Relaxed structures from a DFT study of these cases:
- Mo(CO)6 adsorbed on a full inhibitor layer of aniline (bound by aniline → C6H6N* + ½ H2; 2.0 per nm²), less one molecule per cell, on bare W(110)
- the reaction Mo(CO)6 → Mo(CO)5* + CO* at a full inhibitor layer of aniline (bound by aniline → C6H6N* + ½ H2; 2.0 per nm²), less one molecule per cell, on bare W(110)
- the reaction Mo(CO)6 → Mo(CO)5* + CO* at a full inhibitor layer of aniline (bound by aniline → C6H6N* + ½ H2; 2.0 per nm²) on bare W(110)
- Mo(CO)6 adsorbed on a full inhibitor layer of aniline (bound by aniline → C6H6N* + ½ H2; 2.0 per nm²) on bare W(110)

They can include metastable forms and reference structures, such as a clean host or a free molecule. Learned potentials proposed many of the starting structures, and made any amorphous part.

A slab (C24H18MoN3O6W84), relaxed in r2SCAN+rVV10 with the first 42 atoms held:
136
Lattice="12.9382 0 0 -5.9863 11.47 0 0 0 27.5" pbc="T T F"
W 3.862 0.273 6
W 11.586 0.819 6
W 6.373 1.365 6
W 1.159 1.912 6
W 8.883 2.458 6
W 3.669 3.004 6
W -1.545 3.55 6
W 6.179 4.096 6
W 0.965 4.643 6
W 8.69 5.189 6
W 3.476 5.735 6
W -1.738 6.281 6
W 5.986 6.827 6
W 0.772 7.374 6
W 8.497 7.92 6
W 3.283 8.466 6
W -1.931 9.012 6
W 5.793 9.558 6
W 0.579 10.104 6
W -4.635 10.651 6
W 3.09 11.197 6
W 0 0 8.235
W 7.724 0.546 8.235
W 2.51 1.092 8.235
W 10.235 1.639 8.235
W 5.021 2.185 8.235
W -0.193 2.731 8.235
W 7.531 3.277 8.235
W 2.317 3.823 8.235
W 10.042 4.37 8.235
W 4.828 4.916 8.235
W -0.386 5.462 8.235
W 7.338 6.008 8.235
W 2.124 6.554 8.235
W -3.09 7.101 8.235
W 4.635 7.647 8.235
W -0.579 8.193 8.235
W 7.145 8.739 8.235
W 1.931 9.285 8.235
W -3.283 9.832 8.235
W 4.441 10.378 8.235
W -0.772 10.924 8.235
W 6.377 1.339 10.449
W 8.87 2.475 10.44
W 0.94 4.629 10.449
W -1.716 6.274 10.445
W 3.853 0.262 10.502
W 11.59 0.831 10.476
W 1.173 1.907 10.506
W 3.688 3.007 10.508
W -1.563 3.546 10.476
W 6.182 4.082 10.469
W 8.692 5.216 10.459
W 3.479 5.721 10.476
W 5.965 6.815 10.488
W 0.78 7.389 10.453
W 8.48 7.947 10.452
W 3.3 8.485 10.47
W -1.957 8.996 10.478
W 5.795 9.581 10.494
W 0.572 10.088 10.472
W -4.638 10.666 10.478
W 3.095 11.197 10.481
W 7.508 3.276 12.532
W 7.684 0.53 12.597
W -0.43 5.452 12.632
W 2.148 6.566 12.555
W -3.099 7.007 12.627
W -0.523 8.155 12.646
W 7.157 8.722 12.597
W -0.733 10.871 12.61
W 2.558 1.056 12.714
W 10.162 1.655 12.684
W 5.037 2.135 12.69
W 2.231 3.92 12.714
W 10.081 4.377 12.699
W 7.375 5.972 12.656
W 4.684 7.636 12.652
W 1.987 9.284 12.706
W 4.482 10.379 12.692
W 0.019 0.028 12.757
W -0.19 2.755 12.752
W 4.955 4.889 12.821
W -3.275 9.87 12.789
N 3.759 1.861 14.406
N 9.938 3.091 14.436
N -0.523 6.907 14.386
C 3.773 3.277 14.64
C 2.599 5.448 14.566
C 3.98 6.07 14.571
C 8.689 7.158 14.563
C -1.803 7.492 14.599
C -4.389 8.641 14.591
C 10.919 2.123 14.729
C 5.473 11.159 14.744
C 10.442 0.748 14.798
C 2.512 3.985 14.824
C -2.928 6.599 14.775
C 0.311 1.417 14.901
C -0.625 2.521 14.905
H 9.058 2.887 14.902
H 4.031 7.143 14.851
C -1.937 8.933 14.86
O 1.902 9.062 14.888
C 12.848 0.043 14.967
C 5.025 3.895 15.007
H 7.848 6.564 14.955
H 7.574 8.986 14.965
C -3.259 9.475 14.991
C 5.103 5.298 15.074
H 1.835 5.997 15.13
H 0.171 7.147 15.093
H 5.19 10.173 15.124
H 4.13 1.303 15.17
H 1.319 1.624 15.242
H -2.771 5.629 15.23
H 9.517 0.546 15.332
H 5.852 3.275 15.334
H -1.112 9.458 15.338
H -0.416 3.391 15.521
H 5.953 5.792 15.523
H -5.422 10.823 15.479
H 1.815 3.623 15.576
H -3.408 10.358 15.598
C 1.752 8.851 16.022
O -1.086 6.724 17.687
C -0.171 7.4 17.789
O -0.382 11.182 17.875
O 3.322 5.97 17.97
C 2.674 6.909 17.996
Mo 1.49 8.596 18.026
C 0.29 10.261 17.963
C 3.158 9.762 18.325
O 4.087 10.405 18.484
C 1.266 8.455 20.065
O 1.159 8.399 21.202

A slab (C24H18MoN3O6W84), relaxed in r2SCAN+rVV10 with the first 42 atoms held:
136
Lattice="12.9382 0 0 -5.9863 11.47 0 0 0 27.5" pbc="T T F"
W 3.862 0.273 6
W 11.586 0.819 6
W 6.373 1.365 6
W 1.159 1.912 6
W 8.883 2.458 6
W 3.669 3.004 6
W -1.545 3.55 6
W 6.179 4.096 6
W 0.965 4.643 6
W 8.69 5.189 6
W 3.476 5.735 6
W -1.738 6.281 6
W 5.986 6.827 6
W 0.772 7.374 6
W 8.497 7.92 6
W 3.283 8.466 6
W -1.931 9.012 6
W 5.793 9.558 6
W 0.579 10.104 6
W -4.635 10.651 6
W 3.09 11.197 6
W 0 0 8.235
W 7.724 0.546 8.235
W 2.51 1.092 8.235
W 10.235 1.639 8.235
W 5.021 2.185 8.235
W -0.193 2.731 8.235
W 7.531 3.277 8.235
W 2.317 3.823 8.235
W 10.042 4.37 8.235
W 4.828 4.916 8.235
W -0.386 5.462 8.235
W 7.338 6.008 8.235
W 2.124 6.554 8.235
W -3.09 7.101 8.235
W 4.635 7.647 8.235
W -0.579 8.193 8.235
W 7.145 8.739 8.235
W 1.931 9.285 8.235
W -3.283 9.832 8.235
W 4.441 10.378 8.235
W -0.772 10.924 8.235
W -1.712 6.268 10.448
W 5.981 6.829 10.449
W 8.487 7.943 10.428
W 0.592 10.098 10.448
W 3.864 0.267 10.504
W 11.591 0.829 10.465
W 6.361 1.363 10.47
W 1.171 1.909 10.483
W 8.864 2.464 10.451
W 3.659 3.008 10.507
W -1.561 3.54 10.476
W 6.155 4.084 10.463
W 0.951 4.645 10.465
W 8.675 5.182 10.472
W 3.467 5.735 10.458
W 0.788 7.386 10.482
W 3.289 8.47 10.475
W -1.924 9.009 10.481
W 5.792 9.576 10.476
W -4.624 10.659 10.466
W 3.099 11.196 10.466
W 7.693 0.557 12.637
W 4.894 5.043 12.65
W 7.372 5.998 12.606
W -3.109 6.982 12.591
W 7.168 8.72 12.579
W 0.03 0.009 12.719
W 2.527 0.967 12.709
W 10.194 1.638 12.673
W -0.151 2.741 12.718
W 7.433 3.287 12.719
W 2.359 3.833 12.698
W 10.106 4.335 12.708
W -0.411 5.448 12.654
W 2.159 6.592 12.7
W 4.674 7.709 12.675
W -0.559 8.167 12.662
W 1.929 9.321 12.68
W 4.514 10.404 12.659
W -0.804 10.906 12.72
W 4.975 2.284 12.809
W -3.291 9.759 12.751
C 4.275 0.625 14.136
N 3.514 3.156 14.338
C 1.453 10.778 14.334
N 10.049 3.041 14.425
N -0.617 6.855 14.378
C 7.603 4.193 14.471
C 8.59 7.15 14.509
C 3.545 4.529 14.642
C -1.896 7.424 14.594
C -4.465 8.632 14.567
C 11.034 2.096 14.697
C -3.035 6.546 14.723
C 5.604 11.144 14.733
O 3.11 0.743 14.758
C 10.566 0.715 14.768
C 2.289 5.258 14.787
O 1.857 9.675 14.815
C -0.537 2.522 14.914
H 9.186 2.818 14.906
C 4.807 5.151 14.86
C 4.85 6.588 14.883
C 2.356 6.683 14.935
C 3.645 7.341 14.858
C -2.028 8.84 14.906
C 0.028 0.069 14.957
C 0.393 1.445 14.977
H 3.159 2.498 15.038
H 7.77 6.6 14.966
H 7.517 8.992 14.973
C -3.316 9.411 14.986
Mo 6.374 1.02 15.112
H 0.075 7.128 15.065
H 5.34 10.164 15.135
H 1.424 4.736 15.182
H 10.014 5.595 15.233
H 3.654 8.363 15.212
H 9.651 0.513 15.307
H 5.738 7.058 15.286
H 1.379 1.66 15.355
H 5.558 4.581 15.377
H -1.19 9.36 15.351
H -5.271 10.851 15.421
H -0.371 3.403 15.525
H 1.631 7.206 15.544
H -3.426 10.361 15.486
O 7.718 4.573 15.584
C 7.81 1.614 16.349
C 5.273 2.183 16.339
C 0.008 11.134 16.476
O 4.674 2.737 17.15
O 8.566 1.943 17.16
O -0.153 10.332 17.29

A slab (C24H18MoN3O6W84), relaxed in r2SCAN+rVV10 with the first 42 atoms held:
136
Lattice="12.9382 0 0 -5.9863 11.47 0 0 0 27.5" pbc="T T F"
W 3.862 0.273 6
W 11.586 0.819 6
W 6.373 1.365 6
W 1.159 1.912 6
W 8.883 2.458 6
W 3.669 3.004 6
W -1.545 3.55 6
W 6.179 4.096 6
W 0.965 4.643 6
W 8.69 5.189 6
W 3.476 5.735 6
W -1.738 6.281 6
W 5.986 6.827 6
W 0.772 7.374 6
W 8.497 7.92 6
W 3.283 8.466 6
W -1.931 9.012 6
W 5.793 9.558 6
W 0.579 10.104 6
W -4.635 10.651 6
W 3.09 11.197 6
W 0 0 8.235
W 7.724 0.546 8.235
W 2.51 1.092 8.235
W 10.235 1.639 8.235
W 5.021 2.185 8.235
W -0.193 2.731 8.235
W 7.531 3.277 8.235
W 2.317 3.823 8.235
W 10.042 4.37 8.235
W 4.828 4.916 8.235
W -0.386 5.462 8.235
W 7.338 6.008 8.235
W 2.124 6.554 8.235
W -3.09 7.101 8.235
W 4.635 7.647 8.235
W -0.579 8.193 8.235
W 7.145 8.739 8.235
W 1.931 9.285 8.235
W -3.283 9.832 8.235
W 4.441 10.378 8.235
W -0.772 10.924 8.235
W 6.377 1.34 10.45
W 8.869 2.475 10.44
W -1.715 6.275 10.448
W 3.85 0.261 10.501
W 11.591 0.831 10.477
W 1.174 1.907 10.503
W 3.689 3.008 10.508
W -1.562 3.546 10.475
W 6.182 4.081 10.467
W 0.944 4.63 10.451
W 8.691 5.215 10.456
W 3.478 5.724 10.48
W 5.966 6.815 10.485
W 0.775 7.378 10.455
W 8.48 7.947 10.451
W 3.298 8.485 10.468
W -1.952 8.996 10.486
W 5.794 9.583 10.495
W 0.574 10.089 10.469
W -4.638 10.664 10.479
W 3.1 11.208 10.476
W 7.508 3.271 12.53
W 7.695 0.521 12.612
W -0.429 5.452 12.635
W 7.37 5.971 12.648
W 2.144 6.584 12.577
W -3.097 7.006 12.616
W 7.151 8.723 12.595
W 1.983 9.287 12.622
W -0.721 10.867 12.608
W 2.556 1.049 12.708
W 10.163 1.655 12.69
W 5.037 2.137 12.688
W -0.184 2.753 12.747
W 2.23 3.926 12.713
W 10.083 4.375 12.698
W 4.673 7.642 12.659
W -0.499 8.15 12.677
W 4.458 10.374 12.703
W 0.018 0.024 12.755
W 4.958 4.891 12.819
W -3.271 9.864 12.801
N 3.749 1.846 14.394
N 9.951 3.093 14.434
N -0.552 6.881 14.408
C 8.659 7.138 14.532
C 3.763 3.259 14.637
C 2.596 5.432 14.575
C 3.975 6.056 14.583
C -1.833 7.464 14.616
C -4.421 8.622 14.582
C 10.93 2.125 14.732
C 10.455 0.751 14.803
C 2.506 3.97 14.823
C -2.961 6.572 14.76
C 5.479 11.159 14.756
C 0.322 1.413 14.891
C -0.613 2.52 14.9
H 9.076 2.898 14.907
H 7.815 6.537 14.911
H 4.015 7.124 14.872
C -1.976 8.9 14.884
C 12.856 0.04 14.964
C 5.019 3.874 14.993
H 7.54 8.962 14.96
C -3.292 9.446 15
C 5.099 5.278 15.072
H 1.833 5.985 15.13
H 0.15 7.146 15.092
H 5.191 10.176 15.141
H 4.096 1.277 15.159
H 1.331 1.616 15.228
H -2.814 5.595 15.207
H 9.523 0.539 15.318
H 5.849 3.254 15.309
H -1.147 9.433 15.342
H -0.398 3.39 15.513
H 5.952 5.766 15.52
H -5.41 10.82 15.471
H 1.803 3.602 15.566
H -3.445 10.33 15.603
O 1.737 8.742 16.099
O 7.724 2.182 16.503
C 1.494 9.623 16.785
C 7.528 1.208 17.071
O 4.084 0.059 17.206
C -0.841 11.307 17.575
Mo 1.082 11.047 18.218
C 3.048 10.903 18.82
O 4.143 10.838 19.133
C 0.509 9.489 19.435
C 6.705 0.852 19.783
O 0.173 8.639 20.118
O 6.503 1.543 20.669

A slab (C18H12MoN2O6W84), relaxed in r2SCAN+rVV10 with the first 42 atoms held:
123
Lattice="12.9382 0 0 -5.9863 11.47 0 0 0 25" pbc="T T F"
W 3.862 0.273 6
W 11.586 0.819 6
W 6.373 1.365 6
W 1.159 1.912 6
W 8.883 2.458 6
W 3.669 3.004 6
W -1.545 3.55 6
W 6.179 4.096 6
W 0.965 4.643 6
W 8.69 5.189 6
W 3.476 5.735 6
W -1.738 6.281 6
W 5.986 6.827 6
W 0.772 7.374 6
W 8.497 7.92 6
W 3.283 8.466 6
W -1.931 9.012 6
W 5.793 9.558 6
W 0.579 10.104 6
W -4.635 10.651 6
W 3.09 11.197 6
W 0 0 8.235
W 7.724 0.546 8.235
W 2.51 1.092 8.235
W 10.235 1.639 8.235
W 5.021 2.185 8.235
W -0.193 2.731 8.235
W 7.531 3.277 8.235
W 2.317 3.823 8.235
W 10.042 4.37 8.235
W 4.828 4.916 8.235
W -0.386 5.462 8.235
W 7.338 6.008 8.235
W 2.124 6.554 8.235
W -3.09 7.101 8.235
W 4.635 7.647 8.235
W -0.579 8.193 8.235
W 7.145 8.739 8.235
W 1.931 9.285 8.235
W -3.283 9.832 8.235
W 4.441 10.378 8.235
W -0.772 10.924 8.235
W 8.871 2.478 10.44
W 0.953 4.63 10.433
W 3.845 0.273 10.475
W 11.585 0.828 10.466
W 6.371 1.331 10.451
W 1.172 1.909 10.499
W 3.694 3.013 10.508
W -1.562 3.557 10.488
W 6.178 4.083 10.456
W 8.695 5.223 10.463
W 3.472 5.726 10.472
W -1.739 6.28 10.466
W 5.973 6.828 10.491
W 0.773 7.374 10.451
W 8.489 7.947 10.452
W 3.294 8.472 10.469
W -1.932 9.012 10.492
W 5.789 9.578 10.491
W 0.576 10.083 10.478
W -4.65 10.65 10.48
W 3.091 11.2 10.484
W 7.498 3.274 12.535
W 7.731 0.604 12.597
W 7.374 5.966 12.604
W 2.088 6.597 12.596
W 4.649 7.625 12.638
W 0.03 0.009 12.729
W 2.571 1.069 12.697
W 10.179 1.646 12.687
W 5.036 2.14 12.652
W -0.168 2.714 12.718
W 2.222 3.944 12.723
W 10.029 4.353 12.714
W -0.412 5.435 12.681
W -3.074 7.043 12.719
W -0.517 8.152 12.657
W 7.181 8.666 12.711
W 1.964 9.274 12.689
W -3.268 9.893 12.681
W 4.497 10.373 12.665
W -0.706 10.849 12.744
W 4.933 4.882 12.805
C -1.533 6.643 14.118
C 0.676 10.528 14.113
C -4.156 8.678 14.211
N 3.783 1.93 14.354
N 10.005 3.067 14.449
C 3.781 3.345 14.602
C 2.589 5.485 14.57
C 3.968 6.115 14.556
C 10.988 2.098 14.727
O -0.829 5.698 14.715
C 5.552 11.129 14.729
C 10.519 0.718 14.786
C 2.506 4.027 14.826
H 3.999 7.186 14.841
O 7.624 8.514 14.781
O 1.705 10.262 14.77
C 12.926 0.012 14.948
C 0.38 1.387 14.894
C -0.559 2.486 14.881
Mo -2.085 8.701 14.929
H 9.143 2.881 14.952
C 5.031 3.961 14.991
C 5.109 5.362 15.046
H 4.089 1.358 15.137
H 1.807 6.049 15.092
H 5.281 10.14 15.107
H 1.39 1.598 15.224
H 9.599 0.509 15.323
H 5.854 3.338 15.323
H -0.345 3.4 15.426
H -5.328 10.757 15.387
H 5.972 5.875 15.455
H 1.837 3.658 15.597
C -0.319 8.351 15.872
C -2.297 10.42 15.938
C -2.987 7.64 16.365
O 0.63 8.069 16.449
O -2.404 11.384 16.569
O -3.552 7.019 17.144

A slab (C18H12MoN2O6W84), relaxed in r2SCAN+rVV10 with the first 42 atoms held:
123
Lattice="12.9382 0 0 -5.9863 11.47 0 0 0 25" pbc="T T F"
W 3.862 0.273 6
W 11.586 0.819 6
W 6.373 1.365 6
W 1.159 1.912 6
W 8.883 2.458 6
W 3.669 3.004 6
W -1.545 3.55 6
W 6.179 4.096 6
W 0.965 4.643 6
W 8.69 5.189 6
W 3.476 5.735 6
W -1.738 6.281 6
W 5.986 6.827 6
W 0.772 7.374 6
W 8.497 7.92 6
W 3.283 8.466 6
W -1.931 9.012 6
W 5.793 9.558 6
W 0.579 10.104 6
W -4.635 10.651 6
W 3.09 11.197 6
W 0 0 8.235
W 7.724 0.546 8.235
W 2.51 1.092 8.235
W 10.235 1.639 8.235
W 5.021 2.185 8.235
W -0.193 2.731 8.235
W 7.531 3.277 8.235
W 2.317 3.823 8.235
W 10.042 4.37 8.235
W 4.828 4.916 8.235
W -0.386 5.462 8.235
W 7.338 6.008 8.235
W 2.124 6.554 8.235
W -3.09 7.101 8.235
W 4.635 7.647 8.235
W -0.579 8.193 8.235
W 7.145 8.739 8.235
W 1.931 9.285 8.235
W -3.283 9.832 8.235
W 4.441 10.378 8.235
W -0.772 10.924 8.235
W 8.871 2.478 10.44
W 0.953 4.63 10.433
W 3.845 0.274 10.475
W 11.585 0.828 10.466
W 6.371 1.331 10.451
W 1.172 1.909 10.499
W 3.694 3.013 10.508
W -1.562 3.557 10.488
W 6.178 4.083 10.456
W 8.695 5.223 10.464
W 3.472 5.726 10.472
W -1.739 6.28 10.465
W 5.973 6.827 10.491
W 0.773 7.374 10.451
W 8.489 7.947 10.452
W 3.294 8.472 10.468
W -1.932 9.012 10.492
W 5.789 9.578 10.49
W 0.576 10.083 10.478
W -4.65 10.65 10.48
W 3.091 11.2 10.483
W 7.498 3.274 12.535
W 7.731 0.603 12.597
W 7.373 5.965 12.604
W 2.088 6.597 12.596
W 4.648 7.625 12.638
W 0.03 0.008 12.728
W 2.571 1.069 12.697
W 10.179 1.646 12.687
W 5.037 2.14 12.652
W -0.168 2.713 12.718
W 2.222 3.944 12.723
W 10.03 4.354 12.714
W -0.412 5.435 12.68
W -3.075 7.043 12.721
W -0.516 8.153 12.657
W 7.181 8.666 12.712
W 1.965 9.274 12.689
W -3.267 9.895 12.681
W 4.496 10.372 12.664
W -0.706 10.849 12.745
W 4.933 4.881 12.805
C -1.526 6.646 14.118
C 0.675 10.525 14.115
C -4.155 8.663 14.202
N 3.783 1.931 14.354
N 10.006 3.067 14.449
C 3.78 3.346 14.601
C 2.587 5.486 14.57
C 3.966 6.115 14.555
C 10.988 2.097 14.726
O -0.824 5.7 14.715
C 5.552 11.128 14.728
C 10.519 0.718 14.786
C 2.505 4.028 14.826
H 3.997 7.186 14.84
O 7.623 8.509 14.777
O 1.702 10.259 14.772
C 12.926 0.011 14.948
C 0.38 1.385 14.893
C -0.558 2.486 14.881
Mo -2.086 8.698 14.928
H 9.145 2.882 14.953
C 5.031 3.962 14.991
C 5.108 5.363 15.046
H 4.088 1.359 15.137
H 1.805 6.05 15.092
H 5.28 10.139 15.106
H 1.391 1.596 15.223
H 9.599 0.51 15.324
H 5.853 3.339 15.324
H -0.343 3.399 15.426
H -5.328 10.755 15.386
H 5.97 5.876 15.456
H 1.836 3.658 15.598
C -0.324 8.359 15.881
C -2.309 10.418 15.935
C -2.991 7.634 16.361
O 0.624 8.082 16.462
O -2.424 11.381 16.566
O -3.559 7.005 17.131

A slab (C18H12MoN2O6W84), relaxed in r2SCAN+rVV10 with the first 42 atoms held:
123
Lattice="12.9382 0 0 -5.9863 11.47 0 0 0 25" pbc="T T F"
W 3.862 0.273 6
W 11.586 0.819 6
W 6.373 1.365 6
W 1.159 1.912 6
W 8.883 2.458 6
W 3.669 3.004 6
W -1.545 3.55 6
W 6.179 4.096 6
W 0.965 4.643 6
W 8.69 5.189 6
W 3.476 5.735 6
W -1.738 6.281 6
W 5.986 6.827 6
W 0.772 7.374 6
W 8.497 7.92 6
W 3.283 8.466 6
W -1.931 9.012 6
W 5.793 9.558 6
W 0.579 10.104 6
W -4.635 10.651 6
W 3.09 11.197 6
W 0 0 8.235
W 7.724 0.546 8.235
W 2.51 1.092 8.235
W 10.235 1.639 8.235
W 5.021 2.185 8.235
W -0.193 2.731 8.235
W 7.531 3.277 8.235
W 2.317 3.823 8.235
W 10.042 4.37 8.235
W 4.828 4.916 8.235
W -0.386 5.462 8.235
W 7.338 6.008 8.235
W 2.124 6.554 8.235
W -3.09 7.101 8.235
W 4.635 7.647 8.235
W -0.579 8.193 8.235
W 7.145 8.739 8.235
W 1.931 9.285 8.235
W -3.283 9.832 8.235
W 4.441 10.378 8.235
W -0.772 10.924 8.235
W 8.871 2.478 10.44
W 0.953 4.63 10.434
W 3.845 0.274 10.475
W 11.585 0.828 10.466
W 6.37 1.331 10.451
W 1.172 1.909 10.499
W 3.694 3.013 10.508
W -1.562 3.557 10.488
W 6.178 4.082 10.456
W 8.695 5.223 10.463
W 3.472 5.726 10.472
W -1.739 6.28 10.466
W 5.973 6.828 10.491
W 0.773 7.374 10.451
W 8.489 7.947 10.452
W 3.294 8.472 10.469
W -1.932 9.012 10.492
W 5.789 9.578 10.49
W 0.576 10.083 10.478
W -4.65 10.649 10.48
W 3.091 11.2 10.483
W 7.498 3.274 12.535
W 7.732 0.603 12.597
W 7.374 5.965 12.604
W 2.088 6.597 12.596
W 4.648 7.625 12.638
W 0.031 0.008 12.728
W 2.571 1.069 12.697
W 10.179 1.647 12.687
W 5.035 2.142 12.652
W -0.168 2.713 12.719
W 2.223 3.944 12.722
W 10.03 4.354 12.714
W -0.411 5.435 12.68
W -3.074 7.043 12.72
W -0.516 8.153 12.658
W 7.182 8.666 12.711
W 1.964 9.274 12.688
W -3.267 9.895 12.682
W 4.496 10.373 12.664
W -0.707 10.85 12.744
W 4.935 4.883 12.805
C -1.527 6.646 14.117
C 0.676 10.532 14.113
C -4.154 8.662 14.202
N 3.783 1.928 14.355
N 10.008 3.067 14.449
C 3.781 3.342 14.603
C 2.59 5.484 14.569
C 3.969 6.113 14.556
C 10.99 2.098 14.725
O -0.824 5.7 14.715
C 5.553 11.128 14.728
C 10.52 0.718 14.786
C 2.507 4.026 14.825
H 4 7.184 14.842
O 7.623 8.508 14.776
O 1.703 10.268 14.77
C 12.927 0.011 14.948
C 0.382 1.385 14.893
C -0.556 2.486 14.881
Mo -2.085 8.699 14.928
H 9.146 2.881 14.953
C 5.032 3.959 14.989
C 5.111 5.36 15.045
H 4.091 1.356 15.137
H 1.808 6.048 15.09
H 5.281 10.14 15.106
H 1.393 1.595 15.223
H 9.601 0.511 15.324
H 5.855 3.336 15.322
H -0.341 3.399 15.427
H -5.327 10.754 15.385
H 5.973 5.872 15.455
H 1.836 3.657 15.595
C -0.321 8.36 15.879
C -2.314 10.416 15.937
C -2.99 7.631 16.359
O 0.627 8.085 16.461
O -2.43 11.378 16.569
O -3.557 7.002 17.129

A slab (C18H12MoN2O6W84), relaxed in r2SCAN+rVV10 with the first 42 atoms held:
123
Lattice="12.9382 0 0 -5.9863 11.47 0 0 0 25" pbc="T T F"
W 3.862 0.273 6
W 11.586 0.819 6
W 6.373 1.365 6
W 1.159 1.912 6
W 8.883 2.458 6
W 3.669 3.004 6
W -1.545 3.55 6
W 6.179 4.096 6
W 0.965 4.643 6
W 8.69 5.189 6
W 3.476 5.735 6
W -1.738 6.281 6
W 5.986 6.827 6
W 0.772 7.374 6
W 8.497 7.92 6
W 3.283 8.466 6
W -1.931 9.012 6
W 5.793 9.558 6
W 0.579 10.104 6
W -4.635 10.651 6
W 3.09 11.197 6
W 0 0 8.235
W 7.724 0.546 8.235
W 2.51 1.092 8.235
W 10.235 1.639 8.235
W 5.021 2.185 8.235
W -0.193 2.731 8.235
W 7.531 3.277 8.235
W 2.317 3.823 8.235
W 10.042 4.37 8.235
W 4.828 4.916 8.235
W -0.386 5.462 8.235
W 7.338 6.008 8.235
W 2.124 6.554 8.235
W -3.09 7.101 8.235
W 4.635 7.647 8.235
W -0.579 8.193 8.235
W 7.145 8.739 8.235
W 1.931 9.285 8.235
W -3.283 9.832 8.235
W 4.441 10.378 8.235
W -0.772 10.924 8.235
W 0.959 4.626 10.417
W 8.464 7.915 10.445
W 3.865 0.279 10.47
W 11.596 0.832 10.466
W 6.385 1.346 10.451
W 1.178 1.91 10.49
W 8.884 2.483 10.463
W 3.694 3.007 10.497
W -1.568 3.544 10.477
W 6.18 4.108 10.473
W 8.684 5.188 10.529
W 3.47 5.728 10.467
W -1.75 6.265 10.476
W 5.977 6.831 10.488
W 0.759 7.379 10.467
W 3.292 8.483 10.464
W -1.94 9.007 10.48
W 5.781 9.586 10.466
W 0.573 10.079 10.464
W -4.638 10.654 10.466
W 3.095 11.2 10.477
W 7.691 0.472 12.6
W 7.466 3.154 12.607
W -0.386 5.416 12.584
W 2.149 6.578 12.589
W 4.651 7.647 12.603
W 1.942 9.258 12.623
W -3.206 9.893 12.6
W -0.741 10.833 12.608
W 2.565 1.068 12.712
W 10.192 1.613 12.659
W 5.014 2.154 12.664
W -0.185 2.749 12.715
W 2.217 3.91 12.699
W -3.129 7.239 12.667
W -0.533 8.154 12.74
W 7.133 8.729 12.652
W 4.434 10.387 12.719
W -5.92 11.458 12.688
W 4.901 4.893 12.787
W 7.386 5.935 12.803
W 10.113 4.396 12.975
C -1.896 6.129 14.036
C 8.103 4.499 14.193
C 8.16 7.623 14.195
O -0.624 6.591 14.333
N 3.75 1.9 14.378
N 10.101 2.842 14.429
C 11.113 1.924 14.649
C 3.691 3.318 14.603
C 2.444 5.43 14.579
C 3.791 6.115 14.587
C 10.643 0.523 14.708
O 7.651 3.379 14.721
O 7.471 8.628 14.684
C 5.708 10.976 14.735
C 2.41 3.972 14.82
C 0.498 1.285 14.85
C -0.465 2.369 14.865
H 9.221 2.683 14.936
H 3.797 7.168 14.905
C -5.867 11.389 14.936
C 4.916 3.978 14.979
C 4.943 5.375 15.045
H 1.626 5.966 15.069
H 5.469 9.984 15.114
H 4.104 1.35 15.157
H 1.507 1.506 15.177
Mo 9.222 6.115 15.232
H 9.752 0.349 15.307
H 5.766 3.402 15.32
H -5.154 10.666 15.303
H -0.311 3.223 15.517
H 1.717 3.567 15.549
H 5.782 5.902 15.469
C -2.715 7.578 16.205
C 10.036 4.764 16.537
C 7.815 6.383 16.664
O -2.152 8.435 16.715
O 10.48 4.039 17.305
O 7.082 6.599 17.521
